Relaxed structures: amorphous Ge25Ga22Te53

A learned potential made each cell by melting and quenching, and DFT then relaxed it at 0 K.

A cell of the glass, with its volume free (22 Ga, 25 Ge and 53 Te atoms), relaxed in r2SCAN+rVV10:
100
Lattice="14.6199 0 0 0 14.6199 0 0 0 14.6199" pbc="T T T"
Ge 11.968 8.943 0.483
Ge 4.194 1.864 0.736
Ga 8.445 7.877 1.034
Ge 8.782 11.81 1.024
Ge 1.367 9.648 1.072
Ge 1.481 13.477 1.105
Ga 0.134 2.35 1.167
Te 11.518 11.668 1.165
Te 13.024 4.208 1.542
Te 6.196 6.49 1.529
Te 2.484 3.632 1.82
Te 10.689 6.919 1.947
Ge 6.126 0.897 2.02
Te 7.972 2.815 2.116
Te 14.09 8.205 2.125
Ga 5.661 9.01 2.139
Ga 9.96 1.071 2.405
Te 3.645 12.757 2.351
Te 14.462 0.176 2.611
Te 8.052 9.826 2.843
Ge 2.367 10.679 3.117
Te 9.136 13.367 3.352
Ge 2.478 6.893 3.811
Ga 6.79 14.365 4.173
Te 4.128 9.066 4.323
Te 11.648 1.628 4.364
Ga 2.639 3.243 4.503
Ge 10.114 7.463 4.626
Ga 14.007 9.248 4.572
Te 11.457 9.885 4.604
Te 0.511 11.677 4.73
Te 4.402 5.153 4.836
Te 5.856 12.055 4.989
Te 3.285 0.781 5.184
Ge 8.013 4.024 5.374
Te 6.993 7.542 5.487
Te 12.118 5.821 5.58
Ga 10.493 3.674 5.719
Te 0.449 3.558 5.823
Te 0.862 7.559 5.889
Te 7.474 1.38 6.168
Ge 0.67 0.897 6.344
Ge 10.567 0.254 6.597
Ge 1.993 10.653 6.862
Ga 4.959 1.462 7.068
Ga 11.02 10.736 7.073
Ge 4.241 11.833 7.09
Ga 5.605 5.789 7.225
Te 12.657 12.821 7.193
Ga 7.412 9.183 7.451
Te 8.575 11.678 7.456
Te 8.135 4.992 7.949
Te 11.509 2.455 7.954
Ge 11.782 6.15 8.348
Te 3.814 7.548 8.289
Ga 5.277 9.855 8.333
Ge 11.321 8.664 8.407
Te 4.721 3.419 8.741
Ge 2.034 3.905 8.721
Te 5.002 13.909 8.651
Te 0.974 1.399 9.163
Te 14.383 6.444 9.223
Te 1.441 11.827 9.286
Te 8.934 8.296 9.547
Ga 13.471 12.262 9.626
Ga 9.646 3.498 9.695
Ga 2.645 14.155 9.858
Ga 8.453 10.863 10.03
Ge 10.4 14.045 10.098
Te 12.494 9.871 10.476
Ga 3.444 6.931 10.807
Te 5.875 10.835 10.78
Te 8.683 1.36 10.914
Ge 10.719 5.26 11.136
Ga 14.422 8.215 11.253
Te 2.364 4.628 11.518
Te 12.556 3.267 11.628
Ga 14.382 5.134 11.567
Te 12.836 13.9 11.584
Te 2.32 9.155 11.758
Te 5.779 6.6 12.039
Te 9.348 12.36 11.993
Ge 5.903 0.326 12.182
Te 3.46 13.533 12.329
Ga 6.438 9.069 12.691
Ge 11.884 11.592 12.981
Te 5.32 2.805 13.175
Te 0.647 1.87 13.259
Te 8.953 8.915 13.345
Te 13.867 6.907 13.404
Te 9.397 4.723 13.496
Ge 8.408 2.042 13.789
Ge 2.512 0.426 14.194
Ga 11.577 3.387 14.177
Ge 4.25 5.88 14.207
Ge 2.913 8.247 14.237
Te 0.461 11.573 14.192
Te 4.827 10.166 14.518
Te 10.917 0.818 14.577
Te 6.796 13.978 14.602

A cell of the glass, with its volume free (22 Ga, 25 Ge and 53 Te atoms), relaxed in r2SCAN+rVV10:
100
Lattice="14.5642 0 0 0 14.5642 0 0 0 14.5642" pbc="T T T"
Ge 4.232 7.503 0.21
Te 9.485 1.658 0.27
Ga 5.914 12.045 0.333
Ga 7.448 3.307 0.491
Te 8.42 5.725 0.464
Ga 12.399 13.732 1.199
Ge 1.226 5.93 1.311
Te 3.176 3.991 1.4
Te 5.189 14.413 1.427
Te 9.866 12.777 1.592
Te 10.782 8.437 1.664
Te 13.918 11.578 1.863
Ga 2.77 13.632 1.894
Te 11.929 4.93 2.199
Ga 11.41 10.764 2.444
Ga 10.567 2.683 2.525
Te 5.934 8.392 2.577
Ge 5.64 10.978 2.584
Ge 6.093 5.301 2.777
Te 6.641 2.633 2.959
Te 1.5 0.921 3.202
Te 1.613 8.123 3.162
Te 3.146 11.441 3.233
Te 12.368 0.876 3.287
Te 0.022 4.54 3.415
Ga 10.433 13.773 4.048
Te 8.418 5.91 4.332
Ga 3.963 7.888 4.309
Ge 8.92 3.26 4.367
Ga 14.219 11.788 4.561
Te 6.805 11.819 4.828
Te 4.248 5.32 4.898
Ge 0.368 6.686 4.976
Te 11.524 11.503 5.029
Ge 0.949 13.808 5.127
Te 12.467 7.82 5.242
Te 4.49 0.915 5.297
Ge 8.409 9.72 5.726
Te 9.059 0.31 6.079
Te 12.258 3.686 6.064
Ga 6.519 5.691 6.192
Te 1.061 10.283 6.227
Ge 4.258 9.118 6.428
Ge 3.118 13.584 6.451
Ge 4.79 11.621 6.669
Te 13.634 0.155 6.794
Ga 6.376 1.055 7.03
Ge 9.491 3.294 7.095
Ga 12.053 6.014 7.175
Te 6.625 8.193 7.235
Ga 1.351 6.182 7.272
Ga 13.6 9.129 7.358
Te 1.93 3.654 7.472
Ga 14.14 2.643 7.609
Ge 10.489 12.955 7.638
Ge 8.686 11.169 7.813
Te 6.703 3.601 7.891
Te 9.597 5.961 8.076
Te 3.085 7.813 8.375
Ge 6.445 11.93 8.529
Te 2.37 0.132 8.764
Te 13.849 6.9 8.862
Te 12.455 10.939 8.868
Ge 0.047 12.92 8.894
Ge 10.584 2.238 9.265
Te 6.421 14.43 9.363
Te 9.545 9.554 9.697
Te 13.154 2.66 10.095
Te 10.341 14.253 10.127
Te 5.252 10.431 10.269
Ge 3.414 12.897 10.39
Ga 13.093 14.427 10.391
Ga 9.335 5.877 10.755
Te 1.342 10.977 10.753
Ga 7.347 9.1 10.893
Te 6.748 6.455 11.141
Te 9.063 3.28 11.208
Ge 13.358 9.862 11.28
Te 1.902 2.166 12.058
Te 3.24 6.273 12.132
Ge 0.537 6.864 12.118
Te 11.373 7.018 12.058
Ge 3.173 14.392 12.394
Te 5.888 2.902 12.948
Te 11.719 11.326 12.88
Te 7.226 13.134 12.934
Ge 11.078 2.738 12.956
Ga 1.801 10.589 13.32
Ga 5.343 0.331 13.411
Te 12.919 0.437 13.434
Ga 3.467 3.972 13.393
Te 7.94 9.481 13.52
Te 14.184 4.652 13.614
Ga 10.601 9.115 13.711
Ge 6.628 7.158 13.753
Te 4.321 10.044 13.754
Ge 11.509 5.026 14.022
Te 1.536 13.189 14.13
Te 0.219 8.685 14.16
Ge 0.445 2.085 14.388

A cell of the glass, with its volume free (22 Ga, 25 Ge and 53 Te atoms), relaxed in r2SCAN+rVV10:
100
Lattice="14.7665 0 0 0 14.7665 0 0 0 14.7665" pbc="T T T"
Ge 3.927 1.292 0.234
Ga 7.22 3.914 0.28
Te 2.895 4.938 0.302
Te 11.322 13.216 0.432
Te 10.644 8.552 0.506
Te 3.938 9.309 0.545
Te 14.093 1.641 0.63
Te 7.512 10.875 0.579
Te 9.759 3.61 0.723
Te 4.643 13.446 0.668
Ge 1.444 8.099 1.166
Ge 14.581 10.136 1.157
Ga 10.098 10.935 1.381
Te 1.014 12.501 1.369
Ga 13.601 13.988 1.66
Te 13.878 6.112 1.962
Te 8.35 14.718 2.255
Ga 12.093 7.87 2.523
Ge 4.548 1.783 2.633
Te 6.342 3.687 2.776
Ge 5.811 14.422 2.828
Ga 8.818 2.504 2.877
Ga 7.13 11.016 3.24
Te 13.234 10.087 3.518
Te 0.67 2.906 3.719
Te 3.319 6.161 3.975
Te 6.783 8.474 3.964
Te 9.697 11.311 4.023
Te 13.02 13.926 4.182
Te 10.481 6.722 4.282
Ge 0.413 5.956 4.398
Te 2.616 10.22 4.419
Ge 3.073 2.312 4.548
Te 5.496 12.528 4.549
Te 10.358 2.925 4.845
Ge 0.364 8.655 4.828
Ga 4.365 8.282 5.096
Ga 9.215 8.877 5.098
Ga 14.554 0.945 5.266
Te 2.354 0.065 5.793
Ga 3.861 4.3 5.806
Ge 10.748 0.524 6.016
Ge 12.36 7.827 5.958
Te 6.339 5.025 6.192
Te 6.803 0.962 6.458
Te 13.508 5.57 6.723
Ga 2.531 10.2 7.11
Te 12.898 1.784 7.255
Te 14.753 9.502 7.392
Te 10.329 9.052 7.533
Te 4.205 8.199 7.737
Ge 9.013 1.274 7.839
Te 2.177 3.777 7.89
Te 10.236 5.018 7.93
Te 7.684 11.392 7.869
Ge 0.705 6.841 8.17
Ga 2.239 1.06 8.275
Te 11.671 12.561 8.317
Te 3.619 12.169 8.364
Ge 6.152 13.973 8.43
Ge 6.381 4.4 8.666
Ga 5.434 10.38 8.931
Ge 8.559 3.391 9.041
Ga 9.368 7.146 9.078
Ga 12.951 14.707 9.159
Ga 4.273 3.504 9.55
Ge 9.411 12.472 9.582
Te 0.655 14.175 9.578
Te 6.824 6.761 9.838
Te 4.293 0.943 9.972
Te 8.255 14.757 10.117
Te 13.648 6.927 10.199
Ge 11.507 4.98 10.742
Te 3.748 5.49 11.113
Te 11.71 0.761 11.454
Te 1.822 8.829 11.535
Te 6.046 9.881 11.507
Te 10.338 7.349 11.57
Te 8.976 3.469 11.666
Ge 6.068 12.621 11.663
Te 1.14 2.33 11.781
Ga 8.116 5.933 12.013
Te 9.801 11.505 11.976
Te 3.31 12.612 12.138
Te 14.213 11.906 12.153
Ge 14.573 6.166 12.542
Ga 11.876 13.048 12.585
Ge 1.82 4.721 12.682
Ga 3.657 10.104 12.82
Ga 13.448 2.229 12.855
Te 12.581 4.677 13.418
Te 6.1 1.996 13.558
Ge 0.31 8.309 13.632
Ga 1.193 13.315 13.6
Ge 4.271 6.938 13.716
Ge 13.07 9.958 13.836
Ga 1.557 0.911 14.031
Ge 6.894 13.104 14
Ge 8.369 0.415 14.287
Te 6.963 6.443 14.337

A cell of the glass, with its volume free (22 Ga, 25 Ge and 53 Te atoms), relaxed in r2SCAN+rVV10:
100
Lattice="14.5707 0 0 0 14.5707 0 0 0 14.5707" pbc="T T T"
Te 1.377 1.939 0.097
Te 6.446 7.093 0.14
Te 12.375 1.973 0.233
Te 12.283 9.606 0.271
Te 6.13 2.761 0.582
Ga 12.566 4.626 0.554
Te 8.836 10.385 0.747
Ga 9.894 2.576 0.914
Ga 4.168 9.779 0.997
Ge 4.695 0.278 1.075
Ga 2.126 4.046 1.479
Ge 0.689 7.722 1.527
Ga 6.322 10.752 1.556
Te 10.188 5.078 1.78
Ge 14.525 11.779 2.086
Te 11.693 12.634 2.268
Te 14.433 5.245 2.408
Te 2.856 11.686 2.392
Te 3.178 7.72 2.501
Te 9.279 0.916 2.852
Ga 10.183 10.696 3.071
Te 3.862 3.585 3.342
Te 14.021 9.385 3.277
Te 14.248 0.797 3.501
Ge 6.307 11.788 3.839
Te 5.77 14.384 3.88
Te 6.507 8.094 3.968
Te 10.657 8.198 4.057
Ge 11.664 14.569 4.164
Ge 2.957 9.816 4.252
Ge 0.128 12.942 4.347
Ge 3.153 0.44 4.62
Ga 9.365 2.604 4.836
Te 7.335 4.223 5.014
Te 11.737 3.518 5.093
Te 8.648 11.52 5.115
Ge 5.2 10.006 5.175
Ga 8.494 8.849 5.411
Ge 0.911 9.464 5.604
Ga 3.041 3.908 5.831
Te 0.148 6.906 5.774
Te 12.652 12.445 6.038
Te 2.216 12.766 5.959
Ga 12.105 7.416 6.186
Te 4.114 6.205 6.409
Te 0.577 3.286 6.569
Te 9.209 0.479 6.808
Ge 6.736 2.145 6.842
Ge 10.918 5.326 6.792
Te 3.968 1.648 7.033
Ga 8.454 5.215 7.258
Ga 14.269 10.741 7.366
Ge 5.193 10.161 7.634
Te 5.511 12.734 7.609
Te 8.648 7.922 7.882
Ga 14.498 5.407 7.983
Te 12.258 9.194 8.148
Te 13.624 14.484 8.096
Te 2.789 9.562 8.498
Ga 10.998 0.114 8.734
Ga 7.774 13.525 8.697
Ga 3.415 7.014 8.759
Te 7.169 3.744 8.941
Ge 2.11 3.015 8.978
Te 12.176 4.855 9.027
Te 10.08 12.186 9.042
Ga 6.587 8.954 9.24
Ge 0.097 12.257 9.3
Te 2.501 12.945 9.944
Te 1.476 5.831 10.055
Te 0.046 1.736 10.4
Te 5.552 6.823 10.435
Ge 12.56 7.658 10.481
Te 10.579 1.914 10.575
Te 6.595 0.043 10.724
Te 3.956 2.801 11.429
Ge 13.488 11.629 11.419
Te 10.241 9.004 11.466
Te 0.12 9.26 11.47
Te 7.072 10.484 11.459
Ga 10.986 11.601 11.504
Ge 1.588 14.509 11.801
Ga 8.735 0.653 12.013
Ge 4.986 12.251 12.146
Te 8.687 4.619 12.238
Ge 12.327 0.546 12.377
Ge 1.549 3.8 12.474
Ga 5.634 8.471 12.543
Te 13.185 5.741 12.89
Te 3.44 9.812 13.075
Ge 3.447 0.907 13.238
Ge 5.446 4.704 13.213
Te 14.546 13.063 13.348
Te 10.227 13.416 13.297
Ge 8.319 2.436 13.669
Ga 14.057 8.037 13.785
Te 2.91 5.649 14.057
Ge 10.143 8.373 14.051
Ga 8.925 6.188 14.277
Te 6.339 13.02 14.509

A cell of the glass, with its volume free (22 Ga, 25 Ge and 53 Te atoms), relaxed in r2SCAN+rVV10:
100
Lattice="14.6418 0 0 0 14.6418 0 0 0 14.6418" pbc="T T T"
Ga 12.661 3.605 0.027
Te 4.274 3.221 0.213
Te 7.846 14.128 0.233
Ge 1.48 7.285 0.349
Ge 7.426 10.881 0.369
Ga 9.401 1.503 0.673
Ge 3.921 9.965 0.73
Te 0.257 4.182 1.299
Ge 0.938 0.861 1.585
Te 13.905 8.316 1.584
Ge 8.834 9.092 1.579
Ga 4.108 13.241 1.595
Ge 11.331 12.184 1.883
Te 11.054 4.647 2.009
Te 6.672 5.433 2.141
Te 1.511 12.797 2.063
Ga 13.206 0.833 2.271
Ga 2.845 2.338 2.322
Ga 9.245 13.487 2.361
Te 2.871 8.207 2.544
Ga 13.335 5.886 2.551
Te 5.744 11.301 2.672
Te 10.954 9.824 2.943
Te 4.674 0.613 3.246
Te 9.421 1.436 3.337
Ga 4.463 6.175 3.278
Ge 7.795 7.481 3.3
Ge 11.882 2.518 3.482
Te 12.988 13.21 3.552
Te 2.87 4.281 4.164
Ge 7.909 12.27 4.159
Te 5.665 8.341 4.806
Te 0.712 1.35 5.069
Te 13.455 6.068 5.194
Ga 2.941 14.579 5.183
Ge 9.195 6.978 5.36
Te 2.839 12.003 5.464
Ga 12.031 3.83 5.567
Ge 11.521 8.101 5.745
Te 13.665 10.329 5.786
Te 6.799 13.883 5.83
Te 9.446 4.445 5.919
Te 9.229 10.575 5.856
Te 2.219 8.345 6.446
Ge 3.328 5.841 6.48
Ge 7.064 7.158 6.717
Te 11.628 14.293 6.677
Ga 11.629 11.557 6.807
Ga 0.603 12.143 6.824
Ga 14.361 14.394 6.939
Te 4.19 1.003 7.351
Te 5.688 5.208 7.748
Te 8.194 1.904 7.917
Ge 8.288 13.771 8.022
Te 4.82 11.199 8.114
Te 12.52 3.234 8.18
Te 1.55 4.732 8.199
Ga 10.598 5.072 8.318
Te 12.084 7.263 8.335
Ge 8.391 11.126 8.411
Ga 10.705 1.307 8.584
Ga 2.691 9.611 8.611
Ga 2.296 2.312 8.725
Te 7.703 8.482 8.964
Ge 4.196 13.656 9.201
Te 0.291 0.724 9.445
Te 10.956 11.172 9.388
Te 0.755 11.265 9.383
Ge 3.842 5.159 10.235
Te 8.936 5.004 10.257
Ge 5.703 9.75 10.254
Te 6.621 13.757 10.299
Ge 11.097 8.639 10.445
Ga 1.934 13.443 10.355
Ge 7.57 1.714 10.536
Te 3.644 8.116 10.571
Te 3.981 2.081 10.781
Te 10.135 0.862 11.168
Te 13.414 8.643 11.697
Ga 10.258 3.484 11.903
Ge 8.913 8.134 11.865
Te 1.798 5.237 12.217
Te 5.97 5.375 12.153
Te 12.541 4.564 12.3
Te 8.9 10.818 12.304
Ge 6.207 10.923 12.507
Ge 6.377 2.747 12.749
Ge 1.865 13.464 12.832
Ga 2.587 2.823 12.853
Te 0.668 1.128 13.461
Te 1.861 9.677 13.503
Te 4.324 13.749 13.669
Ge 3.913 5.842 13.944
Te 8.647 3.672 14.042
Te 5.943 8.666 14.108
Ga 12.429 8.94 14.086
Te 12.568 11.655 14.118
Ga 0.659 11.877 14.345
Te 10.16 7.584 14.366
Te 11.894 1.024 14.578

A cell of the glass, with its volume free (22 Ga, 25 Ge and 53 Te atoms), relaxed in r2SCAN+rVV10:
100
Lattice="14.6174 0 0 0 14.6174 0 0 0 14.6174" pbc="T T T"
Ge 12 11.866 0.034
Te 6.715 2.709 0.225
Te 10.851 8.69 0.264
Te 12.939 1.383 0.691
Te 7.091 6.614 0.732
Ge 14.244 10.72 0.749
Ge 5.007 13.574 0.842
Ge 0.652 3.047 0.854
Te 3.183 5.591 0.956
Ge 9.111 0.186 1.137
Te 3.997 9.578 1.157
Ge 11.818 6.481 1.633
Ge 10.186 12.529 1.627
Ga 2.562 13.419 1.877
Te 8.5 10.583 2.122
Te 6.84 14.36 2.637
Te 13.21 4.04 3.041
Te 13.44 8.333 3.1
Te 1.741 0.926 3.272
Te 9.626 2.18 3.618
Te 5.32 3.113 3.552
Ga 4.142 5.377 3.552
Te 9.819 6.722 3.565
Te 1.76 11.539 3.57
Ge 11.267 12.285 3.825
Ga 7.447 12.071 3.939
Te 13.118 14.128 4.094
Ge 8.115 4.682 4.388
Ga 14.161 6.096 4.375
Te 6.114 7.018 4.418
Ga 12.126 2.097 4.474
Ge 1.976 5.761 4.705
Ga 12.168 10.078 4.771
Ga 3.576 1.96 5.014
Te 5.41 10.867 4.962
Ga 1.874 13.587 5.167
Te 4.494 14.159 5.503
Te 9.39 12.875 5.689
Ga 9.367 0.929 5.901
Ga 10.643 6.884 6.023
Te 1.717 3.543 6.227
Te 10.051 9.415 6.303
Te 2.597 7.709 6.405
Te 14.169 10.521 6.418
Te 13.102 6.188 6.797
Ga 13.114 14.133 6.799
Ge 6.606 6.497 6.952
Te 11.683 1.783 7.085
Te 7.32 1.868 7.127
Te 8.949 5.124 7.094
Te 0.988 14.588 7.37
Ga 5.662 10.556 7.497
Ga 5.833 14.514 7.745
Ga 2.677 5.516 7.866
Ge 0.095 8.146 8.008
Ge 12.58 11.991 8.017
Te 5.146 4.746 8.375
Te 6.974 8.501 8.536
Te 3.251 10.776 8.565
Ge 14.042 3.77 8.74
Ge 10.522 10.578 8.781
Te 6.946 12.442 8.987
Te 4.003 0.587 9.576
Te 12.26 8.619 9.618
Te 1.055 5.656 9.866
Te 14.401 12.199 10.013
Ga 4.44 12.616 10.01
Te 10.836 14.496 9.98
Te 11.777 4.504 10.196
Te 0.152 1.683 10.73
Te 8.02 2.716 10.824
Ge 5.329 9.707 10.944
Ge 5.863 5.635 11.019
Ga 13.115 14.243 11.204
Ga 5.619 1.651 11.432
Te 9.022 6.97 11.397
Ga 13.082 10.376 11.415
Ga 11.65 6.82 11.616
Te 3.998 3.776 11.74
Te 4.021 7.512 11.903
Ga 9.675 1.007 11.999
Ge 13.149 3.243 12.069
Te 10.869 11.323 12.357
Te 3.803 11.575 12.355
Ge 7.861 4.673 12.876
Te 7.335 10.203 12.91
Te 0.044 9.182 13.123
Te 8.234 13.817 13.274
Ge 11.307 2.325 13.43
Te 0.156 4.761 13.374
Ge 5.925 0.471 13.607
Ge 13.171 13.866 13.72
Ge 12.929 7.129 13.78
Ga 8.603 8.029 13.77
Te 2.584 1.431 14.13
Te 0.992 12.897 14.261
Ge 4.203 3.433 14.36
Te 10.203 4.436 14.425
Ga 4.799 7.482 14.456
Ge 5.513 11.269 14.493
